Relaxed point defects in PtZn2O4 (Cm)

Each is one defect in a periodic cell, named by the atoms that it adds and removes. Nearby atoms may have rearranged, and its site needn't be the most stable one. Unless it was free, the lattice is the bulk crystal's, which may come from another functional.

One interstitial Pt atom (O64Pt17Zn32, charge +4), loosely relaxed in r2SCAN:
113
Lattice="5.992 -6.0421 -8.5088 5.992 6.0421 -8.5088 12.0951 0 0.0997" pbc="T T T"
Zn 19.548 -0.012 -16.028
Pt 13.438 -0.044 -15.932
Pt 16.492 0.047 -15.904
Zn 22.425 -0.047 -15.93
O 19.713 -0.062 -13.874
O 10.329 -0.018 -13.931
O 13.517 0.041 -13.932
O 16.422 0.006 -13.905
Pt 21.077 -1.562 -13.798
Pt 21.021 1.464 -13.758
Zn 14.973 -1.464 -13.725
Zn 14.998 1.372 -13.567
Zn 18.012 0.004 -12.765
Zn 11.924 0.054 -12.77
Zn 19.557 -3.022 -11.808
O 9.042 -1.66 -11.847
O 9.003 1.541 -11.796
Pt 10.58 -2.984 -11.716
Pt 16.589 -2.992 -11.653
O 18.083 -1.655 -11.657
O 15.154 -1.585 -11.7
Zn 13.607 -2.954 -11.642
O 12.025 -1.556 -11.578
O 15.022 1.645 -11.609
Zn 19.506 2.871 -11.597
Pt 10.439 2.964 -11.647
Pt 16.534 2.98 -11.614
O 11.982 1.636 -11.53
O 17.946 1.556 -11.548
Zn 13.555 3.069 -11.46
Zn 9.039 -0.079 -10.643
Zn 15.223 -0.012 -10.543
O 10.765 -2.941 -9.722
Zn 18.186 -1.346 -9.697
O 16.749 -3.028 -9.612
O 13.501 -2.903 -9.564
O 7.348 3.038 -9.593
O 10.652 3.009 -9.624
O 16.671 3.032 -9.595
Zn 12.085 4.638 -9.56
Zn 12.285 -4.542 -9.535
Pt 18.064 -4.542 -9.515
O 7.389 -3.093 -9.45
Pt 12.088 -1.476 -9.529
O 7.506 -0.039 -9.533
O 10.679 -0.004 -9.481
Zn 18.186 1.416 -9.495
Pt 12.029 1.534 -9.488
O 13.385 3.002 -9.463
Pt 18.058 4.481 -9.478
Zn 9.226 -4.013 -9.411
O 13.436 0.038 -9.383
O 16.699 -0.052 -9.313
Zn 8.956 3.041 -8.467
Zn 15.058 -3.017 -8.393
Zn 15.033 2.96 -8.399
O 6.099 -4.551 -7.586
Zn 7.586 0.169 -7.562
O 11.968 -4.652 -7.479
O 8.815 -4.585 -7.492
O 12.069 -1.375 -7.49
O 5.945 1.344 -7.488
O 12.105 1.408 -7.467
O 5.993 4.612 -7.54
O 11.887 4.713 -7.487
Pt 7.483 -2.976 -7.413
Zn 10.474 -0.002 -7.433
O 15.063 -4.614 -7.261
Pt 16.619 -0.064 -7.314
Pt 13.566 -0.004 -7.327
O 15.143 1.269 -7.274
O 9.093 1.466 -7.288
O 15.039 4.545 -7.285
O 8.98 4.704 -7.347
O 8.885 -1.521 -7.241
O 6.18 -1.393 -7.226
O 15.065 -1.386 -7.248
Zn 6.076 2.919 -6.361
Zn 12.093 3.122 -6.352
Zn 12.049 -3.114 -6.319
O 7.629 -2.946 -5.376
Zn 5.805 -1.995 -5.394
O 4.471 -0.132 -5.372
O 7.71 0.041 -5.287
O 10.404 -0.01 -5.323
O 13.608 0.007 -5.316
Pt 9.065 1.545 -5.275
O 13.747 2.981 -5.298
O 13.622 -3.137 -5.175
Pt 9.041 -1.494 -5.241
O 4.39 3.01 -5.231
O 7.683 3.002 -5.242
O 10.466 3.002 -5.164
O 4.266 -3.095 -5.133
O 10.376 -3.02 -5.143
Zn 14.884 -1.544 -5.149
Zn 15.106 1.404 -5.123
Zn 12.007 -0.039 -4.176
Zn 6.027 0.226 -4.173
O 5.944 -1.673 -3.258
O 2.947 -1.753 -3.235
O 9.092 -1.625 -3.22
O 9.125 1.647 -3.244
O 3.075 1.664 -3.064
O 6.068 1.733 -3.069
O 12.021 -1.656 -2.996
O 12.059 1.608 -3.024
Zn 3.144 -0.221 -2.207
Zn 9.074 0.027 -2.102
O 1.353 -0.039 -0.985
O 7.518 -0.042 -1.027
O 10.728 -0.001 -0.958
O 4.517 0.203 -0.916

One interstitial Pt atom (O64Pt17Zn32, charge +2), loosely relaxed in r2SCAN:
113
Lattice="5.992 -6.0421 -8.5088 5.992 6.0421 -8.5088 12.0951 0 0.0997" pbc="T T T"
Zn 19.632 0.043 -15.994
Pt 13.465 0.027 -15.88
Zn 22.48 0.006 -15.914
Pt 16.553 0.058 -15.8
O 10.347 0.007 -13.914
O 13.481 0.091 -13.884
O 19.766 0.012 -13.821
O 16.474 0.228 -13.833
Pt 21.09 1.541 -13.786
Pt 21.092 -1.523 -13.742
Zn 14.937 1.555 -13.699
Zn 14.959 -1.31 -13.53
Zn 11.909 -0.032 -12.739
Zn 18.057 -0.004 -12.749
O 9.042 1.602 -11.862
O 9.083 -1.614 -11.795
Zn 13.553 -3.044 -11.653
O 15.059 1.677 -11.672
O 17.967 1.662 -11.711
Pt 10.512 3 -11.728
Zn 19.536 3.021 -11.714
Zn 13.518 3.082 -11.666
Pt 16.519 3.063 -11.687
Pt 10.535 -3.056 -11.638
Pt 16.6 -2.951 -11.626
Zn 19.618 -2.986 -11.598
O 15.126 -1.587 -11.624
O 18.065 -1.575 -11.557
O 12.004 1.58 -11.598
O 12.009 -1.634 -11.545
Zn 9.09 0.016 -10.669
Zn 15.208 0.057 -10.582
Zn 17.894 1.401 -9.761
O 10.484 2.537 -9.801
O 7.113 3.037 -9.832
O 16.575 3.14 -9.653
O 7.415 -3.016 -9.606
O 10.694 -3 -9.619
O 16.729 -3.023 -9.608
O 13.542 -2.936 -9.574
Pt 12.086 1.458 -9.567
O 13.393 2.981 -9.57
Zn 12.278 4.65 -9.561
Zn 12.32 -4.524 -9.509
Pt 18.109 -4.469 -9.479
Pt 12.106 -1.548 -9.512
Zn 18.247 -1.399 -9.53
O 10.731 -0.066 -9.506
O 7.577 0.154 -9.456
Pt 17.999 4.56 -9.511
O 13.508 -0.028 -9.4
O 16.685 -0.037 -9.344
O 10.346 5.375 -9.234
Zn 9.005 -3.03 -8.467
Zn 7.82 1.942 -8.506
Zn 15.105 -2.956 -8.401
Zn 14.969 3.023 -8.399
Pt 9.752 3.583 -8.348
O 6.025 -4.621 -7.564
O 6.017 4.644 -7.557
O 12.008 -4.622 -7.533
O 5.888 -1.449 -7.534
O 12.144 -1.399 -7.49
Zn 10.518 0.026 -7.46
O 6.046 1.422 -7.49
O 12.144 1.403 -7.522
Zn 7.435 -0.299 -7.407
O 12.09 4.787 -7.356
O 8.991 -4.662 -7.316
O 15.096 -4.55 -7.28
O 9.089 -1.404 -7.323
O 15.125 -1.311 -7.263
Pt 13.601 0.014 -7.337
Pt 16.63 0.027 -7.329
O 15.104 1.379 -7.269
O 9.309 1.75 -7.34
O 15.089 4.582 -7.24
O 9.009 4.815 -7.015
Zn 12.125 -3.094 -6.328
Zn 6.059 -2.984 -6.347
Zn 6.043 2.987 -6.305
Zn 12.151 3.131 -6.338
O 4.436 0.036 -5.417
O 7.722 0.099 -5.397
O 10.426 0.093 -5.388
Pt 9.062 -1.436 -5.31
O 13.603 0.024 -5.337
Pt 9.088 1.644 -5.326
O 4.404 -3.023 -5.242
O 13.733 -3.027 -5.237
O 7.675 -2.893 -5.244
O 10.448 -2.9 -5.197
O 13.738 3.043 -5.167
O 4.409 3.057 -5.161
O 7.673 3.065 -5.207
Zn 15.065 -1.426 -5.144
Zn 15.06 1.46 -5.101
O 10.489 3.085 -5.141
Zn 5.97 0.006 -4.21
Zn 12.007 0.068 -4.215
O 9.083 -1.547 -3.281
O 9.133 1.662 -3.299
O 3.045 -1.672 -3.248
O 5.962 -1.626 -3.075
O 3.083 1.598 -3.145
O 11.968 -1.533 -3.035
O 5.979 1.586 -3.005
O 12.067 1.661 -3.003
Zn 3.142 -0.061 -2.141
Zn 9.131 0.06 -2.134
O 1.351 0.001 -0.952
O 7.608 0.029 -1.003
O 10.726 0.098 -0.939

One interstitial Pt atom (O64Pt17Zn32, charge +3, atomic moments summing to 1 μB), loosely relaxed in r2SCAN:
113
Lattice="5.992 -6.0421 -8.5088 5.992 6.0421 -8.5088 12.0951 0 0.0997" pbc="T T T"
Zn 19.58 -0.032 -16.025
Pt 13.492 -0.078 -15.925
Pt 16.542 -0.04 -15.901
Zn 22.449 -0.029 -15.923
O 19.725 -0.051 -13.85
O 10.339 -0.006 -13.928
O 13.542 0.01 -13.925
O 16.463 -0.047 -13.899
Pt 21.086 -1.55 -13.777
Pt 21.027 1.478 -13.761
Zn 14.995 -1.474 -13.703
Zn 15.042 1.376 -13.646
Zn 11.942 0.045 -12.777
Zn 18.024 -0.016 -12.731
O 9.059 -1.645 -11.829
O 9.003 1.558 -11.801
Pt 10.579 -2.993 -11.701
Zn 19.572 -2.99 -11.715
O 15.151 -1.598 -11.676
O 15.03 1.635 -11.668
Pt 10.444 2.982 -11.67
Zn 13.602 -2.968 -11.635
Pt 16.593 -2.997 -11.633
O 12.028 -1.563 -11.577
O 18.074 -1.646 -11.581
O 17.953 1.569 -11.56
Zn 19.51 2.889 -11.606
Pt 16.529 2.982 -11.632
O 11.972 1.631 -11.548
Zn 13.545 3.045 -11.54
Zn 9.019 -0.058 -10.638
Zn 15.214 0.006 -10.563
O 10.768 -2.966 -9.711
O 16.757 -3.047 -9.592
O 13.496 -2.91 -9.553
Zn 18.142 -1.356 -9.585
O 7.348 3.036 -9.61
O 10.643 3.006 -9.646
O 16.656 3.049 -9.612
Zn 12.117 4.616 -9.564
Zn 12.293 -4.567 -9.536
Pt 18.087 -4.562 -9.503
O 7.429 -3.133 -9.48
Pt 12.079 -1.488 -9.527
O 7.483 -0.029 -9.54
O 10.671 -0.007 -9.49
Zn 18.169 1.423 -9.506
Pt 12.019 1.535 -9.504
O 13.39 2.988 -9.532
Pt 18.06 4.481 -9.48
O 13.416 0.035 -9.389
Zn 9.257 -4.024 -9.276
O 16.66 0.002 -9.309
Zn 8.953 3.016 -8.48
Zn 15.059 -2.983 -8.378
Zn 15.003 2.984 -8.413
O 6.16 -4.593 -7.577
Zn 7.529 0.171 -7.558
O 11.993 -4.7 -7.479
O 12.051 -1.399 -7.492
Zn 10.434 -0.025 -7.452
O 5.907 1.413 -7.501
O 12.06 1.411 -7.481
O 5.994 4.626 -7.548
O 11.997 4.643 -7.489
O 8.986 -4.75 -7.393
Pt 7.497 -2.978 -7.427
O 15.078 -4.598 -7.264
O 8.864 -1.477 -7.251
O 6.011 -1.278 -7.344
Pt 13.518 0.015 -7.327
Pt 16.561 0.032 -7.308
O 15.027 1.349 -7.263
O 9.06 1.456 -7.289
O 9.016 4.635 -7.331
O 15.067 4.553 -7.27
O 15.041 -1.336 -7.245
Zn 6.072 2.949 -6.35
Zn 12.055 -3.142 -6.34
Zn 12.121 3.098 -6.326
Zn 5.799 -1.994 -5.532
O 7.613 -2.929 -5.375
O 4.422 -0.069 -5.367
Pt 9.031 -1.484 -5.251
O 7.691 0.042 -5.294
O 10.394 -0.003 -5.332
O 13.567 0.021 -5.315
Pt 9.056 1.545 -5.276
O 4.268 -3.068 -5.152
O 13.629 -3.123 -5.187
O 10.384 -3.007 -5.162
Zn 14.879 -1.51 -5.153
O 4.394 3.024 -5.213
O 7.679 3.006 -5.228
O 13.742 3.008 -5.219
Zn 15.064 1.431 -5.109
O 10.476 2.984 -5.146
Zn 11.979 -0.028 -4.171
Zn 5.995 0.2 -4.179
O 5.946 -1.673 -3.298
O 2.957 -1.73 -3.243
O 9.089 -1.629 -3.231
O 9.129 1.64 -3.245
O 6.062 1.714 -3.07
O 12.014 -1.649 -3
O 12.061 1.607 -3.011
O 3.082 1.665 -3.048
Zn 3.176 -0.19 -2.215
Zn 9.085 0.016 -2.112
O 1.38 -0.056 -0.985
O 7.542 -0.05 -1.03
O 10.731 -0.005 -0.956
O 4.563 0.146 -0.914

O in place of one Zn atom (O65Pt16Zn31, charge +2), loosely relaxed in r2SCAN:
112
Lattice="5.992 -6.0421 -8.5088 5.992 6.0421 -8.5088 12.0951 0 0.0997" pbc="T T T"
Zn 19.563 -0.001 -15.995
Pt 13.477 -0.001 -15.906
Pt 16.53 -0.001 -15.891
Zn 22.474 0.001 -15.91
O 10.334 0.001 -13.896
O 13.498 -0.002 -13.901
O 16.42 0.002 -13.886
O 19.731 0.001 -13.797
Zn 14.963 -1.452 -13.699
Pt 21.072 -1.526 -13.743
Zn 14.964 1.45 -13.697
Pt 21.073 1.527 -13.747
Zn 11.914 0.001 -12.724
Zn 17.99 -0.001 -12.711
O 9.013 -1.742 -11.869
O 9.016 1.743 -11.873
Pt 10.508 -3.041 -11.678
Zn 13.534 -3.046 -11.655
O 15.091 -1.628 -11.668
O 15.09 1.627 -11.665
Pt 10.508 3.043 -11.68
Zn 13.533 3.046 -11.657
Pt 16.55 -3.003 -11.642
Zn 19.553 -3.045 -11.626
O 11.976 -1.611 -11.552
O 18.019 -1.624 -11.557
O 11.977 1.614 -11.551
O 18.02 1.621 -11.557
Pt 16.55 3.001 -11.642
Zn 19.554 3.042 -11.625
Zn 15.258 -0.001 -10.589
O 8.699 -0.015 -10.483
O 10.634 -2.964 -9.651
O 7.677 -0.011 -9.73
O 10.634 2.963 -9.654
Zn 12.161 -4.62 -9.551
O 16.653 -3.101 -9.606
O 7.357 -3.049 -9.624
O 13.411 -2.987 -9.578
O 7.358 3.047 -9.623
O 13.41 2.992 -9.578
O 16.652 3.099 -9.606
Zn 12.16 4.618 -9.551
Pt 18.08 -4.527 -9.474
Pt 12.046 -1.526 -9.52
Zn 18.086 -1.538 -9.509
Pt 12.048 1.524 -9.518
Zn 18.089 1.533 -9.508
Pt 18.081 4.524 -9.473
O 10.773 0.001 -9.404
O 13.44 0 -9.419
O 16.769 -0.002 -9.367
Zn 8.961 -3.042 -8.478
Zn 8.962 3.041 -8.478
Zn 14.978 -3.021 -8.405
Zn 14.977 3.02 -8.403
O 5.996 -1.355 -7.552
O 11.99 -4.674 -7.451
O 6.02 -4.632 -7.546
O 12.104 -1.414 -7.488
O 5.995 1.354 -7.55
O 12.104 1.415 -7.487
O 6.021 4.63 -7.545
O 11.993 4.672 -7.453
Zn 7.528 -0.001 -7.409
Zn 10.449 0.001 -7.427
Pt 13.561 0 -7.35
Pt 16.613 0 -7.358
O 8.995 -4.692 -7.335
O 8.999 -1.449 -7.32
O 15.077 -1.347 -7.301
O 15.076 1.347 -7.3
O 8.997 1.449 -7.32
O 8.996 4.692 -7.338
O 15.065 -4.586 -7.24
O 15.067 4.584 -7.236
Zn 6.074 -2.935 -6.374
Zn 6.074 2.935 -6.373
Zn 12.116 -3.111 -6.32
Zn 12.116 3.112 -6.319
O 4.402 0.002 -5.448
O 10.389 -0.001 -5.353
Pt 9.03 -1.531 -5.299
O 7.683 -0.001 -5.315
O 13.58 -0.002 -5.348
Pt 9.03 1.529 -5.298
O 4.404 -3.053 -5.209
O 7.658 -2.993 -5.227
O 10.443 -2.988 -5.16
O 13.719 -3.035 -5.205
O 7.657 2.99 -5.226
O 10.44 2.988 -5.161
O 13.718 3.036 -5.201
O 4.405 3.057 -5.206
Zn 15.04 -1.446 -5.14
Zn 15.039 1.447 -5.138
Zn 5.931 0.001 -4.225
Zn 11.993 -0.004 -4.208
O 9.108 -1.618 -3.27
O 9.107 1.616 -3.269
O 3.062 -1.609 -3.21
O 3.064 1.61 -3.206
O 5.966 -1.627 -3.098
O 5.964 1.63 -3.098
O 12.024 -1.604 -3
O 12.024 1.601 -3
Zn 3.207 -0.001 -2.109
Zn 9.089 -0.002 -2.113
O 1.378 -0.001 -0.959
O 7.58 -0.001 -0.989
O 4.663 -0.002 -0.868
O 10.734 -0.002 -0.944

O in place of one Zn atom (O65Pt16Zn31, charge -2), loosely relaxed in r2SCAN:
112
Lattice="5.992 -6.0421 -8.5088 5.992 6.0421 -8.5088 12.0951 0 0.0997" pbc="T T T"
Zn 19.63 -0.044 -15.974
Pt 16.485 -0.076 -15.91
Pt 13.456 -0.001 -15.919
Zn 22.485 0.015 -15.916
O 10.399 -0.053 -13.937
O 16.32 -0.11 -13.904
O 13.493 0.025 -13.913
Pt 21.12 -1.541 -13.76
O 19.833 -0.009 -13.823
Zn 14.909 -1.47 -13.694
Zn 15.024 1.472 -13.732
Pt 21.156 1.55 -13.726
Zn 18.003 0.314 -13.008
Zn 11.935 0.001 -12.737
O 9.073 -1.611 -11.818
O 9.107 1.62 -11.79
Pt 10.523 -3.035 -11.677
O 15.065 -1.628 -11.653
O 15.053 1.626 -11.657
Zn 13.511 3.029 -11.659
Pt 10.529 3.068 -11.658
Zn 13.531 -3.041 -11.637
Pt 16.561 -2.977 -11.642
Zn 19.546 -2.918 -11.626
O 11.996 -1.62 -11.58
O 17.989 -1.561 -11.629
O 17.967 1.654 -11.562
Pt 16.504 3.023 -11.624
Zn 19.564 3.009 -11.64
O 11.975 1.609 -11.538
Zn 9.041 0.01 -10.673
Zn 15.257 0.005 -10.603
O 7.354 3.067 -9.657
Zn 12.172 -4.594 -9.593
O 16.669 -3.052 -9.61
O 7.37 -3.042 -9.634
O 10.639 -2.942 -9.643
Zn 18.187 -1.394 -9.574
O 7.525 0.01 -9.561
O 10.624 2.994 -9.626
O 13.42 2.988 -9.556
O 16.689 3.08 -9.568
Zn 12.198 4.638 -9.554
Pt 18.079 -4.491 -9.493
O 13.394 -2.965 -9.544
Pt 12.033 -1.483 -9.518
O 10.667 0.027 -9.505
Zn 18.196 1.427 -9.539
Pt 12.024 1.546 -9.504
Pt 18.076 4.525 -9.48
O 13.42 0.036 -9.423
O 16.689 0.018 -9.345
Zn 8.962 -3.04 -8.458
Zn 8.922 2.997 -8.491
Zn 15.024 2.985 -8.424
Zn 14.941 -2.99 -8.346
O 6.03 -4.601 -7.563
Zn 7.519 -0.009 -7.556
O 5.93 -1.371 -7.546
O 12.056 -1.303 -7.54
O 5.953 1.378 -7.525
O 12.071 1.448 -7.479
O 6.012 4.626 -7.549
O 11.995 4.633 -7.46
O 11.974 -4.829 -7.407
O 8.984 -4.72 -7.372
Zn 10.434 -0.066 -7.418
Pt 13.521 0.033 -7.352
O 8.904 4.634 -7.371
O 8.968 -1.483 -7.281
O 15.037 -1.315 -7.298
Pt 16.576 0.012 -7.341
O 9.033 1.442 -7.309
O 15.071 1.38 -7.26
O 15.105 4.556 -7.263
O 15.117 -4.565 -7.233
Zn 6.068 -2.906 -6.39
Zn 6.061 2.918 -6.373
Zn 12.109 3.114 -6.286
O 12.181 -4.253 -6.112
O 4.373 -0.002 -5.42
O 7.629 0.06 -5.383
Pt 8.967 -1.523 -5.264
O 10.349 -0.001 -5.319
O 13.55 0.043 -5.345
Pt 9.016 1.531 -5.301
O 4.484 -3.049 -5.174
O 7.615 -3.003 -5.222
O 4.432 3.003 -5.194
O 7.646 3.002 -5.232
O 10.441 2.978 -5.161
O 13.72 3.053 -5.179
O 10.306 -2.954 -5.087
Zn 15.038 -1.416 -5.103
Zn 15.022 1.459 -5.12
O 13.93 -2.986 -5.048
Zn 5.947 0.005 -4.266
Zn 11.969 -0.022 -4.208
O 9.091 1.631 -3.26
O 9.04 -1.594 -3.223
O 3.039 1.656 -3.191
O 3.102 -1.566 -3.139
O 5.995 -1.589 -3.089
O 5.981 1.621 -3.119
O 11.995 -1.594 -2.993
O 12.033 1.627 -3.018
Zn 9.091 0.03 -2.104
Zn 3.229 0.05 -2.1
O 1.374 0.018 -0.97
O 7.596 0.049 -0.955
O 4.714 0.038 -0.894
O 10.733 0.017 -0.948

O in place of one Zn atom (O65Pt16Zn31, charge -1, atomic moments summing to 0.9 μB), loosely relaxed in r2SCAN:
112
Lattice="5.992 -6.0421 -8.5088 5.992 6.0421 -8.5088 12.0951 0 0.0997" pbc="T T T"
Zn 19.695 -0.108 -16.027
Pt 13.493 0.009 -15.907
Pt 16.542 -0.013 -15.901
Zn 22.515 0.005 -15.883
O 10.381 -0.055 -13.916
O 13.541 0.027 -13.906
O 16.436 -0.02 -13.887
O 19.747 -0.001 -13.817
Pt 21.084 -1.536 -13.745
Zn 14.985 -1.435 -13.69
Zn 15.027 1.485 -13.701
Pt 21.109 1.521 -13.733
Zn 11.954 0.01 -12.753
Zn 18.003 0.037 -12.713
O 9.047 -1.61 -11.805
O 9.075 1.618 -11.799
Pt 10.509 -3.029 -11.682
Zn 13.532 -2.995 -11.674
O 15.096 -1.612 -11.663
Pt 10.509 3.061 -11.669
Pt 16.556 -2.995 -11.624
Zn 19.569 -2.984 -11.59
O 11.98 -1.611 -11.594
O 18.014 -1.613 -11.566
O 15.048 1.619 -11.636
Zn 13.507 3.035 -11.644
Pt 16.508 3.001 -11.597
Zn 19.54 2.983 -11.638
O 11.966 1.613 -11.547
O 17.966 1.617 -11.544
Zn 9.036 0.015 -10.661
Zn 15.238 0.003 -10.564
Zn 12.197 -4.629 -9.717
O 7.367 -3.062 -9.611
O 16.66 -3.081 -9.595
O 10.637 -2.952 -9.648
O 13.388 -2.964 -9.583
O 10.621 3.004 -9.636
O 7.372 3.065 -9.633
Zn 12.168 4.625 -9.564
Pt 18.079 -4.51 -9.47
Pt 12.019 -1.487 -9.534
Zn 18.197 -1.42 -9.508
O 7.524 0.001 -9.543
O 10.663 0.034 -9.51
Zn 18.2 1.421 -9.506
Pt 12.017 1.559 -9.514
O 13.415 2.993 -9.546
O 16.704 3.063 -9.546
Pt 18.087 4.513 -9.466
O 13.405 0.041 -9.424
O 16.693 0 -9.331
Zn 8.962 -3.019 -8.451
Zn 8.944 3.03 -8.472
Zn 14.91 -3.004 -8.355
Zn 15.025 2.964 -8.418
O 12.026 -1.26 -7.558
O 12.058 -4.763 -7.548
O 6.046 -4.625 -7.539
O 5.926 -1.385 -7.512
Zn 7.518 -0.004 -7.536
O 5.943 1.366 -7.491
O 12.07 1.465 -7.488
O 6.055 4.631 -7.535
O 12.032 4.684 -7.45
Zn 10.415 -0.032 -7.421
O 9.018 -4.694 -7.347
O 8.972 -1.471 -7.268
O 15.015 -1.327 -7.297
Pt 13.513 0.044 -7.35
Pt 16.571 -0.004 -7.326
O 9.03 1.468 -7.301
O 9.007 4.696 -7.346
O 15.087 -4.598 -7.242
O 15.07 1.367 -7.25
O 15.13 4.535 -7.245
O 12.147 -3.682 -6.758
Zn 6.058 -2.921 -6.358
Zn 6.061 2.926 -6.361
Zn 12.114 3.122 -6.299
O 4.344 -0.026 -5.41
O 7.649 0.055 -5.371
Pt 8.976 -1.522 -5.254
O 10.35 0.004 -5.309
O 13.535 0.028 -5.347
Pt 9.02 1.546 -5.295
O 7.67 3.036 -5.252
O 4.427 -3.068 -5.184
O 7.62 -2.998 -5.205
O 4.398 3.042 -5.197
O 13.703 3.051 -5.161
O 13.818 -3.065 -5.09
O 10.316 -2.962 -5.058
Zn 14.972 -1.469 -5.137
Zn 15.011 1.442 -5.116
O 10.449 2.995 -5.15
Zn 5.936 -0.007 -4.286
Zn 11.967 -0.038 -4.197
O 9.087 1.64 -3.253
O 3.059 -1.6 -3.18
O 9.058 -1.606 -3.214
O 3.044 1.639 -3.189
O 5.98 1.641 -3.179
O 5.971 -1.596 -3.1
O 11.997 -1.612 -2.979
O 12.022 1.603 -2.992
Zn 3.212 0.007 -2.116
Zn 9.122 0.024 -2.108
O 1.388 0.009 -0.958
O 7.598 0.015 -0.988
O 4.695 0.04 -0.893
O 10.737 0 -0.924

O in place of one Pt atom (O65Pt15Zn32, charge -2, atomic moments summing to 1.8 μB), loosely relaxed in r2SCAN:
112
Lattice="5.992 -6.0421 -8.5088 5.992 6.0421 -8.5088 12.0951 0 0.0997" pbc="T T T"
Zn 19.635 -0.007 -16.058
Pt 16.513 0.005 -15.936
Zn 22.739 -0.018 -15.809
O 13.172 0.73 -14.28
Zn 14.951 -1.491 -13.855
O 10.283 -0.007 -13.871
O 16.368 0.018 -13.911
Zn 15.01 1.552 -13.883
Pt 21.046 -1.542 -13.762
O 19.704 -0.007 -13.819
Pt 21.048 1.526 -13.764
O 13.207 -0.447 -13.557
Zn 17.945 0.001 -12.745
Zn 11.614 -0.031 -12.486
O 9.048 -1.636 -11.811
O 9.052 1.615 -11.813
O 15.087 1.623 -11.77
Pt 10.499 -3.08 -11.676
Zn 13.545 -3.055 -11.681
Pt 16.569 -3.009 -11.66
O 15.095 -1.638 -11.739
Pt 10.51 3.05 -11.686
Pt 16.57 3.007 -11.651
Zn 13.555 3.053 -11.682
Zn 19.568 -3.025 -11.615
O 18.016 -1.619 -11.609
O 18.016 1.615 -11.6
Zn 19.577 3.009 -11.598
O 11.96 -1.676 -11.504
O 11.979 1.625 -11.546
Zn 9.018 -0.009 -10.668
Zn 15.257 -0.002 -10.673
O 10.644 -2.997 -9.651
O 10.65 2.975 -9.66
Zn 12.168 -4.64 -9.577
O 7.375 -3.055 -9.643
O 16.676 -3.054 -9.635
O 13.431 -2.99 -9.572
O 7.504 -0.003 -9.577
O 13.436 2.967 -9.588
O 16.677 3.044 -9.619
O 7.386 3.055 -9.624
Zn 12.16 4.618 -9.581
Pt 18.1 -4.525 -9.473
Pt 12.037 -1.557 -9.507
Zn 18.189 -1.437 -9.529
O 10.685 -0.01 -9.523
Zn 18.193 1.435 -9.52
Pt 12.043 1.53 -9.528
Pt 18.106 4.518 -9.455
O 13.418 -0.012 -9.426
O 16.678 -0.003 -9.379
Zn 8.938 -3.059 -8.493
Zn 8.948 3.107 -8.459
Zn 15.047 -3.041 -8.422
Zn 15.043 3.024 -8.42
O 5.876 -4.489 -7.623
Zn 7.529 0.004 -7.573
O 5.938 4.522 -7.579
O 12.036 -4.701 -7.476
O 5.948 -1.357 -7.526
O 12.082 -1.414 -7.484
Zn 10.432 0.009 -7.472
O 5.947 1.342 -7.521
O 12.083 1.408 -7.504
O 11.997 4.677 -7.487
O 9.292 -4.554 -7.363
Pt 13.545 -0.006 -7.355
Pt 16.582 -0.007 -7.363
O 15.068 -4.602 -7.251
O 9.023 -1.445 -7.328
O 15.042 -1.363 -7.3
O 15.043 1.35 -7.299
O 9.026 1.471 -7.33
O 9.192 4.643 -7.339
O 15.061 4.589 -7.25
Zn 6.062 2.97 -6.451
Zn 6.063 -2.975 -6.431
Zn 12.124 -3.139 -6.347
Zn 12.112 3.132 -6.344
O 4.393 -0.008 -5.445
O 7.699 0.008 -5.369
O 10.436 0.018 -5.375
O 13.58 -0.01 -5.36
Pt 9.057 -1.493 -5.315
Pt 9.046 1.522 -5.32
O 7.645 2.943 -5.253
O 4.384 -3.059 -5.208
O 13.706 -3.037 -5.194
O 7.655 -2.902 -5.241
O 10.484 -2.939 -5.172
O 4.383 3.044 -5.201
O 10.463 2.974 -5.183
O 13.701 3.023 -5.204
Zn 15.041 -1.455 -5.14
Zn 15.04 1.438 -5.142
Zn 5.953 -0.003 -4.272
Zn 12.011 -0.011 -4.18
O 9.128 -1.597 -3.275
O 9.117 1.609 -3.279
O 3.056 -1.623 -3.214
O 3.04 1.597 -3.219
O 5.983 -1.624 -3.128
O 5.98 1.606 -3.121
O 12.045 -1.616 -3.027
O 12.045 1.604 -3.044
Zn 9.158 0.007 -2.098
Zn 3.067 -0.008 -2.029
O 1.329 0.001 -1.067
O 7.594 -0.014 -1.043
O 4.652 -0.008 -0.92
O 10.751 -0.002 -0.932
